Relaxed surfaces of TiO5Ba3 (P4/mmm)

Miller indices refer to the conventional cell with roughly a = 4.0 Å, c = 9.6 Å. A slab's termination, or an adsorbate's site, needn't be the most stable one. Unless it was free, the lattice is the bulk crystal's, which may come from another functional.

A (110) slab (12 Ba, 20 O and 4 Ti atoms), relaxed in r2SCAN:
36
Lattice="5.6438 0 0 0 9.4116 0 0 0 27.0876" pbc="T T F"
O 4.468 0 8.141
O 2.695 1.898 9.247
O 2.695 7.514 9.247
Ti 3.123 0 9.293
Ba 0.052 2.012 9.284
Ba 0.052 7.4 9.284
Ba 2.867 4.706 9.358
O 5.48 4.706 9.603
O 1.272 0 10.663
O 4.155 0 10.807
O 2.783 4.706 11.91
Ti 0.095 0 12.101
Ba 2.825 1.926 12.126
O 5.599 2.004 12.107
Ba 5.636 4.706 12.142
O 5.599 7.408 12.107
Ba 2.825 7.486 12.126
O 1.39 0 13.479
O 4.211 0 13.609
Ba 2.814 4.706 14.945
Ti 2.917 0 14.987
Ba 0.003 1.926 14.961
O 2.777 2.004 14.98
O 2.777 7.408 14.98
Ba 0.003 7.486 14.961
O 5.605 4.706 15.177
O 1.333 0 16.28
O 4.094 0 16.425
O 2.658 4.706 17.485
Ba 0.045 4.706 17.729
Ti 0.301 0 17.795
O 5.517 1.898 17.84
Ba 2.874 2.012 17.803
Ba 2.874 7.4 17.803
O 5.517 7.514 17.84
O 1.646 0 18.947

A (001) slab (6 Ba, 10 O and 2 Ti atoms), relaxed in r2SCAN with the first 7 atoms held:
18
Lattice="3.9908 0 0 0 3.9908 0 0 0 31.9009" pbc="T T F"
Ti 0 0 12.606
O 1.995 0 12.606
O 0 1.995 12.606
Ba 1.995 1.995 14.543
O 0 0 14.589
Ba 0 0 17.312
O 1.995 1.995 17.312
Ba 0 0 7.948
O 1.995 1.995 8.038
O 0 0 10.6
Ba 1.995 1.995 10.674
O 0 0 20.029
Ba 1.995 1.995 20.071
Ti 0 0 22.037
O 1.995 0 22.034
O 0 1.995 22.034
Ba 1.995 1.995 23.942
O 0 0 23.968

A (211) slab (36 Ba, 60 O and 12 Ti atoms), relaxed in r2SCAN:
108
Lattice="10.2227 0 0 -3.991 16.7239 0 0 0 26.3208" pbc="T T F"
O 5.269 10.625 7.773
Ba 5.589 1.621 8.015
O 0.816 1.805 7.977
Ba 0.509 6.51 8.395
Ba 3.706 14.837 8.396
O 3.414 2.489 8.55
O 3.111 7.578 8.828
O 6.123 15.738 8.844
Ti 1.568 3.116 8.871
O 2.837 12.349 8.916
O 1.367 16.015 8.859
Ti 4.578 11.67 8.977
O -0.131 4.152 9.078
Ba 5.728 8.376 9.124
Ba -1.56 16.706 9.114
O 8.325 7.207 9.16
O 2.393 4.945 9.572
O 5.529 13.141 9.581
Ba 7.52 4.939 9.731
Ba 0.328 13.175 9.782
Ba 9.28 1.334 9.934
Ba 2.057 9.669 10.126
O 6.621 2.193 10.189
O 5.017 5.903 10.211
O -2.103 14.183 10.24
Ti 3.217 6.488 10.254
Ti 6.338 14.839 10.386
O 1.508 2.339 10.545
O 4.629 10.62 10.464
O 1.198 7.22 10.838
O -0.296 10.879 10.841
O 4.274 15.413 10.835
Ba 4.108 3.32 11.005
Ba 7.303 11.611 11.108
Ba -1.233 8.139 11.402
O 3.886 8.126 11.428
O -3.255 16.435 11.356
Ba 1.878 16.45 11.38
Ba 0.589 4.628 11.738
O 3.348 0.655 11.826
O 6.491 9.068 11.826
Ba 3.691 12.939 11.865
O 1.109 13.872 12.139
O 8.182 5.435 12.181
Ti 1.563 1.325 12.327
O 3.1 5.479 12.329
Ti 4.664 9.591 12.324
O 6.235 13.835 12.33
O -0.312 1.998 12.605
O 2.833 10.414 12.619
Ba 5.668 6.484 12.818
Ba -1.443 14.848 12.847
Ba 7.439 2.929 13.071
O 2.309 2.906 13.16
O 5.48 11.333 13.161
Ba 0.35 11.309 13.25
Ba 2.122 7.755 13.503
Ba 5.241 16.115 13.474
O 4.956 3.825 13.702
O -2.121 12.241 13.716
O 1.555 0.404 13.99
Ti 3.126 4.648 13.997
O 4.689 8.759 13.992
Ti 6.227 12.914 13.994
O -0.392 8.804 14.139
O 6.681 0.367 14.182
Ba 4.099 1.3 14.456
O 1.298 5.171 14.495
O 4.442 13.584 14.494
Ba 7.2 9.61 14.583
Ba -1.2 6.1 14.919
O 3.903 6.113 14.893
Ba 1.92 14.513 14.94
O -3.169 14.527 14.965
Ba 0.487 2.628 15.213
Ba 3.682 10.919 15.316
O 8.085 3.36 15.48
O 6.592 7.019 15.483
O -0.475 15.549 15.486
O 6.282 11.9 15.776
O 3.161 3.619 15.857
Ti -2.54 16.123 15.935
O 9.892 0.055 16.081
Ti 4.573 7.751 16.067
O 2.773 8.335 16.11
O 1.169 12.046 16.132
Ba 5.732 4.57 16.195
Ba -1.491 12.905 16.386
Ba 7.461 1.063 16.539
Ba 0.27 9.3 16.59
O 2.26 1.098 16.74
O 5.397 9.294 16.749
Ba 2.061 5.863 17.196
O -0.535 7.032 17.16
O -2.302 10.086 17.242
Ba 5.358 14.257 17.207
Ti 3.211 2.569 17.344
O 4.952 1.89 17.405
O 4.679 6.661 17.493
Ti 6.221 11.122 17.45
O 2.431 14.948 17.462
O -2.325 15.225 17.476
O 4.376 11.75 17.771
Ba 7.28 7.728 17.926
Ba 0.093 16.126 17.925
O 6.974 12.433 18.344
Ba 2.201 12.618 18.306
O 2.521 3.614 18.548

A (211) slab (18 Ba, 30 O and 6 Ti atoms), relaxed in r2SCAN with the first 21 atoms held:
54
Lattice="8.9236 0 0 -3.5694 9.5793 0 0 0 25.9599" pbc="T T F"
Ba 4.462 2.735 11.046
O 0 0.831 11.407
Ba -1.785 5.621 11.407
Ba 0.892 8.507 11.768
O 7.139 2.946 11.914
O 2.677 0.998 12.284
Ti 7.139 0.998 12.284
O 0.892 5.787 12.284
O 3.569 8.628 12.653
Ba 0.892 3.067 12.799
O 5.354 1.164 13.16
Ba 3.569 5.953 13.16
Ba -2.677 8.84 13.521
O 3.569 3.279 13.668
Ti 3.569 1.33 14.037
O 8.031 1.33 14.037
O 6.247 6.12 14.037
O 0 8.96 14.407
Ba 6.247 3.4 14.553
O 1.785 1.496 14.914
Ba 0 6.286 14.914
O 6.955 0.104 7.97
Ba 5.512 4.672 8.012
Ba -0.896 7.96 8.409
O 5.446 2.325 8.545
O 0.948 0.286 8.865
Ti 5.491 0.405 8.885
O -1.136 5.21 8.87
Ba -0.77 2.277 9.111
O 1.522 7.99 9.111
O 3.555 0.558 9.644
Ba 1.673 5.356 9.747
Ba 4.508 8.246 9.948
O 4.375 5.428 10.093
O 1.708 2.712 10.226
Ti 1.824 0.802 10.379
O 6.258 0.62 10.558
O -1.737 8.138 10.836
Ba 2.755 9.117 15.218
O -0.07 3.685 15.544
O 2.806 6.345 15.468
O 4.436 1.667 15.844
Ti 0.09 1.57 15.961
O 5.422 9.257 16.134
Ba 2.618 3.767 16.231
Ba 5.337 6.624 16.611
O 7.129 1.754 16.822
O -1.163 6.548 17.185
Ba -0.91 9.434 17.194
Ti 5.394 2.074 17.378
O 5.334 3.923 17.441
O 0.992 2.055 17.456
Ba -0.871 4.142 17.945
O 4.608 1.033 18.527

A (210) slab (18 Ba, 30 O and 6 Ti atoms), relaxed in r2SCAN with the first 18 atoms held:
54
Lattice="8.9236 0 0 0 9.4116 0 0 0 25.616" pbc="T T F"
O 3.569 0 11.469
Ba 8.031 1.937 11.469
O 8.031 4.706 11.469
Ba 8.031 7.474 11.469
Ti 1.785 0 12.362
O 6.247 0 12.362
O 1.785 1.984 12.362
Ba 1.785 4.706 12.362
O 1.785 7.428 12.362
O 0 0 13.254
Ba 4.462 1.937 13.254
O 4.462 4.706 13.254
Ba 4.462 7.474 13.254
O 2.677 0 14.147
Ti 7.139 0 14.147
O 7.139 1.984 14.147
Ba 7.139 4.706 14.147
O 7.139 7.428 14.147
O 1.603 0 7.944
Ba 6.268 2.118 8.066
Ba 6.268 7.294 8.066
O 6.447 4.706 8.348
O 8.713 1.952 8.73
O 8.713 7.459 8.73
O 4.531 0 8.788
Ti 0.121 0 8.868
Ba 0.015 4.706 8.936
O 7.069 0 9.573
Ba 2.68 1.892 9.596
Ba 2.68 7.52 9.596
O 2.515 4.706 9.991
Ti 5.335 0 10.459
O 5.336 2.031 10.47
O 5.336 7.38 10.47
O 0.883 0 10.562
Ba 5.248 4.706 10.643
O 5.431 0 15.02
Ba 1.009 1.933 15.057
Ba 1.009 7.479 15.057
O 0.904 4.706 15.549
O 3.636 2.019 15.832
O 3.636 7.393 15.832
Ba 3.662 4.706 15.886
O 8.054 0 15.973
Ti 3.638 0 16.118
O 6.43 4.706 16.658
O 1.78 0 16.817
Ba 6.188 1.925 16.844
Ba 6.188 7.487 16.844
Ti 0.113 0 17.564
O 4.637 0 17.572
Ba 8.655 4.706 17.762
O 8.552 1.679 18.089
O 8.552 7.733 18.089

A (310) slab (27 Ba, 45 O and 9 Ti atoms), relaxed in r2SCAN with the first 29 atoms held:
81
Lattice="9.4116 0 0 0 12.6199 0 0 0 27.1579" pbc="T T F"
O 0 5.679 11.686
O 0 11.989 11.686
Ba 1.937 3.786 12.317
O 4.706 3.786 12.317
Ba 7.474 3.786 12.317
Ti 0 10.096 12.317
O 1.984 10.096 12.317
Ba 4.706 10.096 12.317
O 7.428 10.096 12.317
O 0 1.893 12.948
O 0 8.203 12.948
Ba 1.937 0 13.579
O 4.706 0 13.579
Ba 7.474 0 13.579
Ti 0 6.31 13.579
O 1.984 6.31 13.579
Ba 4.706 6.31 13.579
O 7.428 6.31 13.579
O 0 4.417 14.21
O 0 10.727 14.21
Ti 0 2.524 14.841
O 1.984 2.524 14.841
Ba 4.706 2.524 14.841
O 7.428 2.524 14.841
Ba 1.937 8.834 14.841
O 4.706 8.834 14.841
Ba 7.474 8.834 14.841
O 0 0.631 15.472
O 0 6.941 15.472
O 0 10.467 7.908
Ti 0 8.875 8.632
Ba 2.09 2.498 8.71
Ba 7.322 2.498 8.71
O 1.991 8.785 8.718
O 7.42 8.785 8.718
Ba 4.706 8.896 8.655
O 4.706 2.63 9.024
O 0 6.796 9.148
O 0 0.727 9.164
Ba 1.875 11.298 9.641
Ba 7.536 11.298 9.641
O 1.929 4.836 9.705
O 7.483 4.836 9.705
Ba 4.706 4.962 9.928
Ti 0 5.163 9.908
O 4.706 11.027 9.874
O 0 3.125 10.32
O 0 9.455 10.448
Ti 0 1.226 10.941
O 2.029 1.274 10.983
O 7.383 1.274 10.983
Ba 1.962 7.59 11.007
Ba 7.45 7.59 11.007
Ba 4.706 1.076 11.077
O 4.706 7.519 11.072
Ba 1.922 5.174 16.12
Ba 7.49 5.174 16.12
Ba 4.706 11.368 16.11
Ti 0 11.321 16.22
O 2.023 11.37 16.18
O 7.389 11.37 16.18
O 4.706 4.884 16.417
O 0 9.506 16.722
O 0 3.15 16.776
Ba 1.919 1.217 17.334
Ba 7.492 1.217 17.334
O 4.706 1.557 17.273
Ba 4.706 7.642 17.276
O 1.986 7.672 17.33
O 7.426 7.672 17.33
Ti 0 7.624 17.61
O 0 5.664 18.015
O 0 11.987 17.992
O 4.706 9.901 18.197
Ti 0 3.904 18.497
Ba 4.706 3.562 18.586
Ba 2.015 10.001 18.583
Ba 7.397 10.001 18.583
O 1.662 3.322 18.955
O 7.749 3.322 18.955
O 0 8.463 19.17
